Relaxed point defects in CdGeAs2 (I-42d)

Each is one defect in a periodic cell, named by the atoms that it adds and removes. Nearby atoms may have rearranged, and its site needn't be the most stable one. Unless it was free, the lattice is the bulk crystal's, which may come from another functional.

One interstitial N atom (As24Cd12Ge12N, atomic moments summing to 0.6 μB), loosely relaxed in r2SCAN:
49
Lattice="2.9909 -8.9726 -5.6466 2.9909 8.9726 -5.6466 8.9726 -2.9909 5.6466" pbc="T T T"
Cd 6.016 -2.954 -8.521
Ge 8.898 -0.245 -8.268
Cd 5.842 3.091 -8.301
As 4.411 -4.538 -7.163
As 4.455 1.269 -6.976
As 7.449 -1.524 -6.829
Ge 6.009 -5.865 -5.936
Ge 5.975 -0.039 -5.588
Ge 11.959 -0.032 -5.595
Cd 2.983 2.997 -5.595
Cd 9.009 -3.158 -5.461
N 5.466 -7.515 -5.28
As 7.383 1.49 -4.289
As 4.697 4.513 -4.266
As 7.199 -4.58 -4.192
As 13.26 -4.481 -4.222
As 4.602 -1.465 -4.17
As 10.629 -1.513 -4.166
As 4.472 -7.667 -3.811
Ge 6.111 3.048 -2.935
Cd 8.914 -6.035 -2.802
Ge 5.955 -2.984 -2.834
Ge 11.943 -3.017 -2.784
Cd 8.951 -0.002 -2.777
Cd 2.962 0.098 -2.774
As 4.581 1.801 -1.593
As 10.496 -10.272 -1.361
As 7.469 -7.76 -1.398
As 4.504 -4.293 -1.376
As 10.399 -4.322 -1.402
As 1.511 -1.632 -1.403
As 7.406 -1.64 -1.379
As 10.481 1.669 -1.395
As 7.525 4.354 -1.418
Cd 6.055 -5.997 -0.053
Cd 11.942 -5.936 0.025
Ge 3.006 -2.955 -0.004
Ge 8.926 -2.967 0
Cd 5.862 0.096 -0.033
Ge 8.97 2.99 -0.012
Cd 11.935 5.955 0.006
As 10.28 -7.452 1.43
As 7.623 -4.467 1.427
As 4.302 -1.465 1.429
As 10.247 -1.465 1.422
As 7.593 1.514 1.378
Ge 8.966 -5.951 2.838
Cd 6.003 -2.922 2.831
Ge 8.913 0.038 2.798

One interstitial N atom (As24Cd12Ge12N, charge +2, atomic moments summing to 0.6 μB), loosely relaxed in r2SCAN:
49
Lattice="2.9909 -8.9726 -5.6466 2.9909 8.9726 -5.6466 8.9726 -2.9909 5.6466" pbc="T T T"
As 6.747 1.113 -9.412
Cd 5.949 -3.084 -8.331
Cd 5.608 3.21 -8.163
As 7.224 -0.673 -7.741
As 4.54 -4.859 -6.884
As 4.228 1.376 -6.908
Ge 5.955 0.148 -5.723
Cd 3.071 -3.044 -5.643
Ge 6.09 -6.237 -5.489
Cd 9.112 -3.249 -5.474
As 4.738 -1.476 -4.333
As 10.588 -1.453 -4.266
As 7.291 1.561 -4.26
N 5.525 -7.551 -4.179
As 7.272 -4.537 -4.202
As 4.657 4.552 -4.184
As 13.208 -4.589 -4.142
Ge 6.432 -8.82 -3.031
Ge 5.972 -2.974 -2.86
Cd 3.056 0.002 -2.907
Cd 8.959 0.077 -2.867
Cd 9.065 -5.926 -2.823
Ge 11.894 -2.984 -2.822
Ge 5.942 2.99 -2.827
As 7.588 -1.733 -1.525
As 1.518 -1.627 -1.469
As 7.498 4.295 -1.47
As 10.427 -10.281 -1.433
As 7.6 -7.546 -1.363
As 4.478 -4.286 -1.422
As 10.523 -4.346 -1.365
As 4.567 1.558 -1.395
As 10.437 1.712 -1.429
Cd 11.671 5.74 -0.205
Cd 6.199 -0.061 -0.109
Ge 8.997 -8.973 0.002
Cd 5.973 -5.944 -0.019
Ge 2.97 -2.961 -0.027
Ge 9.004 -3.014 -0.021
Ge 8.919 2.961 0.003
Cd 11.826 0.173 0.143
As 4.471 -1.52 1.259
As 10.247 -7.404 1.393
As 7.629 -4.453 1.386
As 10.285 -1.511 1.432
As 7.652 1.459 1.443
Ge 8.931 -5.931 2.802
Cd 5.992 -2.981 2.799
Ge 8.996 -0.033 2.856

One interstitial Ni atom (As24Cd12Ge12Ni, charge +2, atomic moments summing to 1.4 μB), loosely relaxed in r2SCAN:
49
Lattice="2.9909 -8.9726 -5.6466 2.9909 8.9726 -5.6466 8.9726 -2.9909 5.6466" pbc="T T T"
Ge 8.972 0.005 -8.456
Cd 5.972 -2.964 -8.444
As 4.513 1.325 -7.061
As 4.512 -4.609 -6.98
As 7.48 -1.314 -7.049
Cd 8.989 -2.967 -5.658
Cd 3.13 3.021 -5.661
Cd 3.019 -8.957 -5.622
Ge 5.992 -5.965 -5.604
Cd 2.97 -2.963 -5.593
Ge 5.989 0.002 -5.635
Ge 11.954 0.017 -5.63
Cd 8.974 2.993 -5.634
As 4.672 -7.467 -4.214
As 7.308 -4.433 -4.246
As 13.303 -4.438 -4.193
As 4.649 -1.473 -4.229
As 10.629 -1.483 -4.227
As 7.3 1.511 -4.235
As 4.672 4.556 -4.21
Cd 3.022 -5.974 -2.811
Ge 5.956 -2.987 -2.814
Ge 11.946 -2.956 -2.808
Cd 8.905 -0.041 -2.848
Cd 3.028 0.07 -2.838
Ge 5.988 3.009 -2.83
Cd 8.871 -5.889 -2.744
As 10.465 -10.299 -1.376
As 7.474 -7.648 -1.393
As 4.49 -4.313 -1.391
As 10.483 -4.318 -1.401
As 7.441 -1.674 -1.394
As 1.528 -1.616 -1.405
As 4.478 1.718 -1.409
As 10.384 1.662 -1.45
As 7.488 4.331 -1.42
Ge 3.024 -2.954 0.005
Ge 8.926 -3.033 -0.016
Cd 5.918 -0.007 -0.015
Ge 8.96 3.069 0.068
Ni 9.54 0.681 0.578
As 10.319 -7.5 1.435
As 10.231 -1.449 1.36
As 7.645 -4.522 1.451
As 4.329 -1.491 1.452
As 7.55 1.499 1.452
Ge 9.049 -5.975 2.845
Cd 6.014 -2.98 2.825
Ge 8.987 0.058 2.95

One interstitial Ni atom (As24Cd12Ge12Ni, charge +1, atomic moments summing to 0.8 μB), loosely relaxed in r2SCAN:
49
Lattice="2.9909 -8.9726 -5.6466 2.9909 8.9726 -5.6466 8.9726 -2.9909 5.6466" pbc="T T T"
Cd 5.984 -2.979 -8.465
As 7.488 -1.317 -7.064
As 4.513 1.328 -7.078
As 4.526 -4.636 -7.01
Cd 8.992 -2.973 -5.661
Ge 5.998 0.002 -5.659
Cd 3.108 3.004 -5.657
Ge 6.011 -5.976 -5.626
Cd 3.002 -2.984 -5.623
Cd 8.977 2.983 -5.64
As 4.686 -7.48 -4.238
As 7.325 -4.456 -4.243
As 13.306 -4.454 -4.213
As 4.671 -1.485 -4.249
As 10.636 -1.483 -4.229
As 7.309 1.498 -4.236
As 4.683 4.543 -4.234
Ge 5.997 -8.98 -2.831
Cd 3.038 -5.988 -2.832
Ge 5.978 -2.994 -2.83
Ge 11.963 -2.97 -2.829
Cd 3.065 0.04 -2.84
Cd 8.925 -0.044 -2.835
Ge 5.997 3.003 -2.845
Cd 8.899 -5.904 -2.728
As 10.466 -10.307 -1.396
As 7.476 -7.661 -1.397
As 4.502 -4.317 -1.409
As 10.502 -4.312 -1.4
As 7.456 -1.686 -1.393
As 1.53 -1.633 -1.431
As 4.501 1.704 -1.419
As 10.398 1.681 -1.449
As 7.48 4.335 -1.432
Ge 8.976 -8.976 0.002
Ge 3.03 -2.964 -0.019
Ge 8.95 -3.041 -0.014
Cd 0.028 0.001 0.004
Cd 5.956 -0.001 -0.008
Ge 8.971 3.05 0.029
Ni 9.504 0.656 0.584
As 10.337 -7.506 1.408
As 7.662 -4.535 1.434
As 4.342 -1.5 1.43
As 10.26 -1.485 1.379
As 7.565 1.513 1.464
Ge 9.052 -6.01 2.823
Cd 6.021 -3.002 2.806
Ge 9.023 -0.003 2.918

One interstitial Ni atom (As24Cd12Ge12Ni, charge +3, atomic moments summing to 2 μB), loosely relaxed in r2SCAN:
49
Lattice="2.9909 -8.9726 -5.6466 2.9909 8.9726 -5.6466 8.9726 -2.9909 5.6466" pbc="T T T"
Cd 6.017 -0.001 -11.246
Cd 5.983 -2.971 -8.442
As 7.48 -1.304 -7.051
As 4.514 -4.629 -7.012
As 4.52 1.336 -7.042
Ge 5.997 -5.977 -5.608
Cd 2.984 -2.987 -5.615
Cd 8.988 -2.957 -5.649
Ge 5.997 0.007 -5.614
Ge 11.952 0.018 -5.616
Cd 3.118 3.019 -5.628
Cd 8.972 2.977 -5.637
As 7.297 -4.421 -4.261
As 4.667 -7.463 -4.212
As 13.293 -4.442 -4.185
As 4.641 -1.48 -4.243
As 10.628 -1.473 -4.209
As 7.322 1.508 -4.208
As 4.687 4.563 -4.211
Cd 3.023 0.068 -2.855
Ge 5.991 -8.965 -2.81
Cd 3.026 -5.973 -2.799
Ge 5.946 -2.984 -2.818
Ge 11.951 -2.953 -2.784
Cd 8.942 -0.021 -2.786
Ge 5.991 3.009 -2.828
Cd 8.853 -5.869 -2.744
As 7.482 -7.647 -1.396
As 4.499 -4.316 -1.389
As 10.483 -4.321 -1.393
As 7.444 -1.675 -1.402
As 1.531 -1.607 -1.405
As 4.489 1.705 -1.413
As 10.454 1.707 -1.43
As 7.478 4.335 -1.411
As 10.448 -10.324 -1.346
Ge 3.034 -2.951 -0.004
Ge 8.918 -3.033 -0.015
Cd 5.931 -0.011 -0.015
Ge 8.953 3.075 0.06
Ni 9.401 0.643 0.402
As 10.21 -1.434 1.345
As 10.332 -7.502 1.432
As 7.63 -4.517 1.434
As 4.34 -1.487 1.451
As 7.559 1.504 1.499
Ge 9.071 -5.941 2.799
Cd 6.001 -2.986 2.835
Ge 8.968 0.014 2.955

One interstitial Ni atom (As48Cd24Ge24Ni), loosely relaxed in r2SCAN:
97
Lattice="-8.9726 -8.9726 -5.6466 8.9726 -8.9726 -5.6466 5.9817 -5.9817 11.2932" pbc="T T T"
As 1.652 -16.423 -9.892
Cd -0.015 -14.949 -8.461
As 1.465 -19.266 -7.07
As -4.498 -13.278 -7.055
As 1.481 -13.288 -7.051
Ge -0.019 -11.955 -5.656
Cd 2.962 -14.952 -5.611
Ge 5.982 -11.973 -5.607
Ge -5.981 -11.946 -5.64
Ni 6.435 -14.252 -5.006
As 1.281 -10.424 -4.262
As 4.633 -19.436 -4.245
As 1.29 -16.453 -4.231
As -1.335 -13.444 -4.238
As -4.673 -10.446 -4.231
As 7.297 -10.446 -4.23
As -1.348 -7.456 -4.25
As 4.647 -7.468 -4.238
As 4.488 -13.415 -4.109
Cd 2.974 -17.936 -2.829
Ge -0.018 -14.942 -2.824
Cd -3.014 -11.959 -2.832
Cd 8.924 -11.976 -2.818
Ge -6.012 -8.958 -2.823
Ge -0.04 -8.948 -2.83
Ge 5.978 -8.949 -2.822
Cd -3.046 -5.998 -2.843
Cd 2.985 -5.967 -2.832
Ge 5.938 -14.901 -2.738
Cd 2.87 -11.812 -2.71
As -1.528 -4.322 -1.469
As 4.479 -22.248 -1.41
As -1.51 -16.257 -1.412
As 4.476 -16.3 -1.384
As 1.476 -13.632 -1.406
As -1.516 -10.294 -1.424
As 4.501 -10.258 -1.375
As -4.529 -7.638 -1.408
As 1.484 -7.643 -1.431
As 7.462 -7.638 -1.4
As 7.465 -13.618 -1.349
Cd 5.972 -23.909 0.007
Cd 5.982 -17.951 0.027
Cd -0.002 -17.927 -0.018
Ge 2.977 -14.953 0.005
Ge 8.968 -14.943 0.037
Cd -0.025 -11.955 0.006
Cd 5.968 -11.953 0.043
Cd 11.932 -11.954 -0.002
Ge -3.026 -8.976 -0.022
Ge 8.952 -8.974 0.003
Ge 2.978 -8.943 0.013
Cd 5.969 -5.972 0.006
Cd 0.052 -5.948 -0.036
As 4.294 -19.438 1.421
As 1.647 -16.437 1.417
As 7.645 -16.444 1.431
As 10.295 -13.455 1.437
As -1.691 -13.446 1.418
As 4.283 -13.45 1.418
As 7.643 -10.457 1.432
As 1.649 -10.448 1.401
As 4.296 -7.454 1.424
As -1.738 -7.439 1.381
As 1.664 -4.455 1.421
Ge 2.973 -17.935 2.827
Ge 8.958 -17.944 2.842
Cd 11.961 -14.967 2.841
Cd -0.018 -14.937 2.829
Cd 5.963 -14.941 2.824
Ge 8.966 -11.956 2.838
Ge -3.013 -11.945 2.823
Ge 2.966 -11.943 2.826
Cd 5.968 -8.958 2.83
Cd 0.006 -8.908 2.802
Ge 2.978 -5.955 2.834
As 4.466 -16.612 4.229
As 10.475 -16.647 4.241
As 1.477 -13.264 4.234
As 7.47 -13.284 4.238
As -1.507 -10.599 4.198
As 4.468 -10.629 4.232
As 10.464 -10.633 4.234
As 4.469 -4.641 4.24
As 1.49 -7.28 4.25
Cd 8.989 -14.959 5.629
Cd 2.971 -14.943 5.639
Ge 5.97 -11.95 5.64
Ge 11.953 -11.957 5.649
Ge -0.023 -11.933 5.631
Ge 5.964 -5.967 5.648
Cd 2.986 -8.956 5.659
As 7.315 -10.462 7.032
As 1.297 -10.45 7.05
As 4.669 -7.473 7.071
Ge 6.017 -8.972 8.472
As 7.472 -7.637 9.896

One interstitial Co atom (As24Cd12CoGe12, charge +3, atomic moments summing to 3.2 μB), loosely relaxed in r2SCAN:
49
Lattice="2.9909 -8.9726 -5.6466 2.9909 8.9726 -5.6466 8.9726 -2.9909 5.6466" pbc="T T T"
Cd 6.003 -3.013 -8.488
Ge 8.974 0.008 -8.457
Cd 5.96 3.003 -8.433
As 4.433 -4.61 -7.09
As 7.471 -1.339 -7.081
As 4.5 1.299 -7.044
Ge 5.83 -5.987 -5.655
Cd 9.015 -2.903 -5.669
Ge 5.985 -0.031 -5.653
Cd 2.983 -2.975 -5.593
Ge 11.966 0.02 -5.601
Cd 3.011 2.942 -5.639
Cd 8.998 2.989 -5.622
Cd 3.016 8.924 -5.613
Co 9.05 -5.95 -5.534
As 7.325 -4.561 -4.343
As 7.338 1.45 -4.264
As 4.66 4.495 -4.28
As 4.61 -7.492 -4.192
As 13.292 -4.482 -4.195
As 4.721 -1.54 -4.217
As 10.657 -1.5 -4.21
Ge 5.988 2.962 -2.946
Ge 6.05 -2.986 -2.768
Ge 11.957 -2.997 -2.793
Cd 3.027 -0.068 -2.818
Cd 8.993 0.002 -2.828
Cd 8.985 -6.002 -2.709
As 7.478 -7.664 -1.38
As 4.537 -4.351 -1.417
As 10.471 -4.319 -1.372
As 1.522 -1.675 -1.384
As 7.558 -1.674 -1.384
As 10.523 1.621 -1.431
As 4.514 1.752 -1.357
As 7.498 4.241 -1.412
As 10.453 -10.316 -1.324
Ge 3.039 -3.01 -0.026
Cd 5.952 -0.128 -0.014
Ge 9.096 2.953 0.002
Ge 8.986 -3.012 0.074
As 7.632 1.496 1.329
As 10.312 -7.47 1.441
As 4.296 -1.506 1.439
As 7.638 -4.507 1.466
As 10.316 -1.48 1.462
Ge 9.003 -5.981 2.842
Cd 6.018 -2.921 2.816
Ge 8.947 -0.069 2.9

One interstitial Co atom (As24Cd12CoGe12, charge +1, atomic moments summing to 1.9 μB), loosely relaxed in r2SCAN:
49
Lattice="2.9909 -8.9726 -5.6466 2.9909 8.9726 -5.6466 8.9726 -2.9909 5.6466" pbc="T T T"
Cd 5.992 -2.967 -8.467
As 4.549 -4.677 -7.055
As 7.488 -1.311 -7.063
As 4.506 1.335 -7.057
Cd 9.005 -2.943 -5.651
Ge 6.003 0.009 -5.651
Ge 6.022 -6.001 -5.642
Cd 3.043 -3.028 -5.645
Cd 3.086 3 -5.618
Cd 8.958 2.957 -5.632
As 7.305 -4.435 -4.275
As 4.666 -1.487 -4.256
As 4.686 -7.478 -4.234
As 13.303 -4.453 -4.218
As 10.637 -1.462 -4.203
As 7.312 1.488 -4.201
As 4.69 4.54 -4.229
Ge 5.998 -8.986 -2.843
Cd 3.031 -5.993 -2.818
Ge 5.972 -2.987 -2.838
Ge 11.97 -2.968 -2.826
Cd 3.082 0.037 -2.813
Cd 8.967 0.001 -2.761
Ge 5.998 3.015 -2.837
Cd 8.805 -5.841 -2.685
As 7.471 4.382 -1.452
As 10.462 -10.325 -1.401
As 7.468 -7.675 -1.393
As 4.511 -4.324 -1.41
As 10.525 -4.339 -1.4
As 7.495 -1.712 -1.393
As 1.531 -1.637 -1.435
As 4.549 1.677 -1.396
As 10.458 1.726 -1.385
Ge 8.982 -8.982 -0.003
Ge 8.971 -3.086 -0.011
Ge 3.03 -2.972 -0.035
Cd 0.034 0 0.003
Cd 6.056 -0.001 0.021
Ge 8.95 3.098 -0.012
Co 9.259 0.558 0.466
As 10.343 -7.51 1.398
As 7.653 -4.549 1.421
As 4.342 -1.481 1.391
As 10.265 -1.529 1.382
As 7.556 1.629 1.522
Ge 9.061 -5.996 2.793
Cd 6.011 -2.984 2.77
Ge 9.007 -0.035 2.895

One interstitial Co atom (As24Cd12CoGe12, charge -1), loosely relaxed in r2SCAN:
49
Lattice="2.9909 -8.9726 -5.6466 2.9909 8.9726 -5.6466 8.9726 -2.9909 5.6466" pbc="T T T"
Cd 5.955 -3.01 -8.447
As 7.519 -1.37 -7.052
As 4.52 1.312 -7.065
As 4.531 -4.674 -6.98
Cd 9.095 -3.038 -5.689
Ge 6.02 -0.012 -5.67
Ge 6.034 -6.002 -5.622
Cd 3.05 -2.978 -5.631
Cd 3.078 2.986 -5.594
Cd 8.986 2.998 -5.618
As 13.336 -4.486 -4.253
As 7.278 -4.39 -4.284
As 4.696 -7.493 -4.22
As 10.655 -1.489 -4.223
As 4.614 -1.4 -4.23
As 7.328 1.492 -4.231
As 4.694 4.512 -4.206
As 10.39 -7.343 -4.033
Ge 12.001 -3.002 -2.859
Ge 5.937 -2.931 -2.854
Cd 2.944 0.174 -2.879
Ge 6.007 -9.009 -2.834
Cd 3.006 -5.987 -2.835
Cd 9.004 0.029 -2.779
Ge 6.028 3.004 -2.82
Cd 8.739 -5.794 -2.673
As 1.551 -1.661 -1.491
As 10.513 -10.341 -1.407
As 7.468 -7.693 -1.373
As 4.508 -4.322 -1.43
As 10.519 -4.339 -1.436
As 7.485 -1.658 -1.43
As 10.583 1.617 -1.409
As 4.532 1.668 -1.412
As 7.599 4.241 -1.403
Ge 8.998 -3.016 -0.067
Ge 9.018 -9.015 -0.018
Ge 3.012 -2.988 -0.032
Cd 0.073 -0.032 -0.015
Cd 6.073 0.016 0.045
Ge 9.059 2.874 0.051
Co 9.17 0.615 0.662
As 10.169 -1.408 1.325
As 10.353 -7.493 1.362
As 7.687 -4.485 1.385
As 4.346 -1.494 1.38
Ge 9.013 -6.013 2.765
Cd 6.002 -3.001 2.794
Ge 8.881 0.153 2.907

One interstitial Co atom (As24Cd12CoGe12, atomic moments summing to 1.1 μB), loosely relaxed in r2SCAN:
49
Lattice="2.9909 -8.9726 -5.6466 2.9909 8.9726 -5.6466 8.9726 -2.9909 5.6466" pbc="T T T"
Cd 5.977 -2.999 -8.46
As 7.52 -1.365 -7.06
As 4.538 1.284 -7.094
As 4.532 -4.676 -7.019
Cd 9.081 -3.015 -5.685
Ge 6.023 -0.023 -5.667
Ge 6.02 -6.006 -5.637
Cd 3.055 -3.007 -5.622
Cd 3.126 2.945 -5.637
Cd 8.984 2.982 -5.621
As 13.316 -4.512 -4.26
As 7.261 -4.379 -4.299
As 4.685 -7.481 -4.219
As 10.654 -1.492 -4.217
As 4.62 -1.416 -4.232
As 7.326 1.484 -4.227
As 4.693 4.517 -4.226
As 10.457 -7.283 -3.986
Ge 11.991 -3.02 -2.862
Ge 5.999 -8.997 -2.838
Cd 3.013 -5.973 -2.827
Ge 5.938 -2.932 -2.843
Cd 9.003 0.022 -2.785
Cd 2.983 0.141 -2.835
Ge 6.013 2.999 -2.836
Cd 8.697 -5.757 -2.653
As 1.544 -1.651 -1.465
As 10.49 -10.359 -1.38
As 7.469 -7.692 -1.38
As 4.517 -4.32 -1.417
As 10.525 -4.349 -1.417
As 7.504 -1.673 -1.417
As 10.574 1.63 -1.397
As 4.554 1.666 -1.385
As 7.556 4.283 -1.449
Ge 9.009 -3.033 -0.051
Ge 9.005 -9.007 -0.008
Ge 3.026 -2.98 -0.035
Cd 0.064 -0.039 0.015
Ge 9.004 2.933 -0.012
Cd 6.119 0.027 0.066
Co 9.117 0.599 0.584
As 10.201 -1.423 1.343
As 10.338 -7.493 1.381
As 7.678 -4.488 1.392
As 4.347 -1.471 1.378
Ge 9.021 -5.988 2.773
Cd 6.001 -2.981 2.775
Ge 8.886 0.089 2.926

One interstitial Co atom (As24Cd12CoGe12, charge +2, atomic moments summing to 2.6 μB), loosely relaxed in r2SCAN:
49
Lattice="2.9909 -8.9726 -5.6466 2.9909 8.9726 -5.6466 8.9726 -2.9909 5.6466" pbc="T T T"
Cd 5.997 -3.034 -8.514
Ge 8.971 -0.006 -8.474
Cd 5.966 3.002 -8.44
As 4.424 -4.609 -7.083
As 7.467 -1.359 -7.101
As 4.498 1.288 -7.059
Ge 5.831 -5.987 -5.673
Cd 9.001 -2.935 -5.675
Ge 5.994 -0.044 -5.679
Cd 2.999 2.935 -5.658
Cd 2.999 -2.974 -5.57
Ge 11.959 -0.011 -5.604
Cd 3.011 8.922 -5.618
Co 9.054 -5.904 -5.397
As 7.293 -4.572 -4.308
As 7.33 1.454 -4.293
As 4.662 4.485 -4.313
As 4.612 -7.496 -4.204
As 13.288 -4.495 -4.217
As 4.726 -1.519 -4.205
As 10.638 -1.517 -4.206
Ge 5.986 2.967 -2.976
Ge 6.063 -2.983 -2.769
Ge 11.959 -3.016 -2.809
Cd 3.076 -0.017 -2.773
Cd 8.988 0.019 -2.838
Cd 8.998 -6.026 -2.647
As 7.461 -7.686 -1.365
As 4.532 -4.335 -1.421
As 10.481 -4.314 -1.351
As 1.524 -1.656 -1.407
As 7.563 -1.661 -1.381
As 10.535 1.628 -1.443
As 7.466 4.21 -1.419
As 10.459 -10.318 -1.332
As 4.564 1.788 -1.33
Cd 6.011 -5.965 0.021
Ge 3.022 -2.998 -0.046
Cd 5.955 -0.119 -0.002
Ge 9.09 2.948 -0.028
Ge 8.994 -2.995 0.077
As 7.661 1.495 1.333
As 10.299 -7.479 1.433
As 4.297 -1.521 1.436
As 7.635 -4.482 1.466
As 10.326 -1.478 1.479
Ge 9.004 -5.971 2.822
Cd 5.989 -2.942 2.855
Ge 8.939 -0.051 2.885

One interstitial Fe atom (As24Cd12FeGe12, charge +2, atomic moments summing to 3.6 μB), relaxed in r2SCAN:
49
Lattice="2.9909 -8.9726 -5.6466 2.9909 8.9726 -5.6466 8.9726 -2.9909 5.6466" pbc="T T T"
Cd 5.991 -0.026 -11.254
Cd 5.989 -2.994 -8.487
Cd 5.953 3.01 -8.453
As 4.439 -4.609 -7.085
As 7.464 -1.312 -7.094
As 4.486 1.314 -7.052
Ge 5.858 -5.975 -5.682
Cd 9.001 -2.875 -5.676
Ge 5.977 -0.017 -5.664
Cd 3.002 -2.973 -5.592
Ge 11.957 0.019 -5.624
Cd 2.988 2.953 -5.642
Fe 8.993 -5.95 -5.544
As 7.303 -4.518 -4.349
As 7.327 1.469 -4.273
As 4.639 4.502 -4.28
As 4.627 -7.469 -4.21
As 13.272 -4.483 -4.207
As 4.716 -1.519 -4.208
As 10.643 -1.478 -4.207
Ge 5.974 2.978 -2.957
Cd 2.972 -0.076 -2.854
Ge 5.979 -8.951 -2.83
Ge 6.033 -3 -2.776
Ge 11.949 -2.991 -2.806
Cd 8.976 0.019 -2.824
Cd 9.004 -5.976 -2.723
As 7.478 -7.65 -1.4
As 4.508 -4.336 -1.413
As 10.478 -4.304 -1.36
As 1.489 -1.668 -1.389
As 7.536 -1.672 -1.402
As 10.511 1.64 -1.434
As 4.487 1.705 -1.415
As 7.479 4.278 -1.436
As 10.462 -10.3 -1.335
Cd 6.002 -5.974 0.003
Ge 3.005 -3.001 -0.036
Cd 5.949 -0.121 -0.03
Ge 9.065 2.968 -0.026
Ge 8.972 -2.995 0.053
As 7.64 1.479 1.309
As 10.295 -7.461 1.425
As 7.625 -4.488 1.448
As 4.278 -1.5 1.421
As 10.287 -1.468 1.457
Ge 8.984 -5.973 2.821
Cd 6.02 -2.887 2.793
Ge 8.934 -0.022 2.881

One interstitial Fe atom (As24Cd12FeGe12, charge +4, atomic moments summing to 3.6 μB), relaxed in r2SCAN:
49
Lattice="2.9909 -8.9726 -5.6466 2.9909 8.9726 -5.6466 8.9726 -2.9909 5.6466" pbc="T T T"
Cd 5.984 2.972 -8.471
Ge 8.965 -0.025 -8.417
Cd 5.989 -3.027 -8.303
As 4.484 -4.696 -7.008
As 7.479 -1.339 -6.997
As 4.579 1.299 -7.013
Cd 3.01 -8.871 -5.672
Cd 8.968 2.935 -5.66
Ge 5.977 -5.992 -5.566
Cd 3.009 -3.006 -5.627
Cd 8.963 -3.02 -5.589
Ge 11.961 -0.041 -5.629
Fe 3.031 5.957 -5.556
Ge 5.999 -0.042 -5.539
As 13.324 -4.549 -4.308
As 4.638 4.486 -4.287
As 4.657 -7.506 -4.196
As 7.304 -4.484 -4.194
As 10.696 -1.572 -4.224
As 4.641 -1.541 -4.183
As 7.323 1.51 -4.185
Cd 8.953 -5.993 -2.797
Ge 5.99 -3.01 -2.774
Cd 8.971 -0.121 -2.848
Cd 3.043 0.061 -2.841
Ge 12.01 -2.991 -2.713
Ge 5.975 2.899 -2.709
As 10.428 -10.318 -1.443
As 7.491 -7.678 -1.398
As 4.495 -4.369 -1.422
As 10.483 -4.361 -1.406
As 1.485 -1.722 -1.419
As 7.491 -1.69 -1.375
As 10.49 1.685 -1.396
As 7.456 4.353 -1.431
As 4.461 1.636 -1.318
Ge 3.091 -3.019 0.011
Ge 9 -3.017 0.006
Cd 11.938 -0.155 0.012
Cd 6.012 -0.042 0.04
Ge 8.858 2.962 0.009
As 10.325 -7.521 1.384
As 7.628 -4.507 1.354
As 4.313 -1.486 1.442
As 10.27 -1.521 1.455
As 7.622 1.464 1.457
Ge 8.972 -6.012 2.698
Cd 5.993 -3.021 2.785
Ge 8.97 -0.012 2.864

One interstitial Fe atom (As24Cd12FeGe12, atomic moments summing to 2.1 μB), loosely relaxed in r2SCAN:
49
Lattice="2.9909 -8.9726 -5.6466 2.9909 8.9726 -5.6466 8.9726 -2.9909 5.6466" pbc="T T T"
Cd 5.955 -0.013 -11.233
Ge 8.955 0.031 -8.441
Cd 5.912 3.045 -8.361
Cd 6.026 -3.005 -8.308
As 4.419 -4.663 -7.041
As 7.526 -1.299 -6.985
As 4.466 1.319 -6.984
Cd 9.138 -2.926 -5.674
Ge 5.823 -6.072 -5.649
Ge 5.981 -0.006 -5.619
Ge 11.952 0.029 -5.621
Cd 2.977 2.969 -5.558
Cd 8.92 2.986 -5.632
Ge 5.95 5.961 -5.629
As 7.439 -4.643 -4.512
As 4.731 -1.569 -4.245
As 7.274 1.497 -4.195
As 4.615 4.514 -4.179
As 4.551 -7.469 -4.12
As 13.349 -4.489 -4.083
As 10.652 -1.432 -4.146
Cd 8.989 -6.02 -2.862
Ge 6.084 -3.136 -2.897
Cd 2.978 -0.169 -2.912
Ge 11.964 -2.978 -2.776
Ge 5.932 2.993 -2.83
Ge 11.954 3.001 -2.803
Cd 8.94 0.047 -2.747
As 10.478 -10.267 -1.355
As 7.477 -7.619 -1.394
As 4.483 -4.289 -1.384
As 10.435 -4.321 -1.428
As 1.465 -1.662 -1.366
As 7.477 -1.706 -1.432
As 4.326 1.621 -1.437
As 10.51 1.658 -1.366
As 7.722 4.414 -1.438
Fe 6.126 3.03 -0.466
Cd 5.902 -0.073 -0.106
Cd 11.937 -5.947 0.012
Ge 8.964 -2.993 -0.004
Ge 9.102 3.05 0.041
As 7.606 1.511 1.252
As 10.293 -7.446 1.438
As 7.635 -4.498 1.4
As 4.254 -1.46 1.412
As 10.275 -1.526 1.463
Cd 6.095 -2.804 2.682
Ge 8.931 0.016 2.806

One interstitial Fe atom (As24Cd12FeGe12, charge -2, atomic moments summing to 2.1 μB), loosely relaxed in r2SCAN:
49
Lattice="2.9909 -8.9726 -5.6466 2.9909 8.9726 -5.6466 8.9726 -2.9909 5.6466" pbc="T T T"
Ge 8.97 0.032 -8.432
Cd 5.973 3.101 -8.342
Cd 6.023 -3.054 -8.146
As 4.378 -4.776 -7.052
As 4.518 1.345 -6.999
As 7.59 -1.327 -6.944
Ge 5.912 -6.061 -5.679
Cd 3.017 -8.901 -5.588
Cd 9.273 -2.906 -5.623
Ge 6.003 -0.017 -5.64
Ge 11.983 0.005 -5.602
Cd 8.908 3.012 -5.615
Ge 5.868 5.947 -5.581
As 7.582 -4.704 -4.541
As 4.749 -1.579 -4.284
As 7.262 1.487 -4.22
As 4.493 4.508 -4.164
As 4.623 -7.409 -4.111
As 13.508 -4.421 -3.985
As 10.662 -1.347 -4.048
Cd 2.922 -0.273 -3.036
Ge 6.07 -3.2 -2.939
Ge 5.842 2.95 -2.911
Cd 8.996 -6.034 -2.791
Ge 12.007 -2.95 -2.778
Ge 11.967 2.988 -2.813
Cd 8.882 0.107 -2.632
As 4.206 1.551 -1.604
As 10.449 -10.306 -1.378
As 10.465 -4.296 -1.436
As 7.422 -1.715 -1.425
As 1.452 -1.648 -1.372
As 7.48 -7.626 -1.347
As 4.469 -4.21 -1.313
As 10.536 1.694 -1.331
As 7.743 4.358 -1.328
Fe 6.007 2.892 -0.566
Cd 5.823 -0.037 -0.151
Cd 11.984 -5.969 -0.057
Ge 8.963 -2.982 -0.027
Cd 11.923 -0.073 0.073
Ge 9.229 3.163 0.127
As 7.487 1.748 1.079
As 10.336 -7.434 1.419
As 7.65 -4.487 1.406
As 4.24 -1.469 1.413
As 10.266 -1.571 1.462
Ge 8.827 0.04 2.68
Cd 5.983 -2.916 2.753
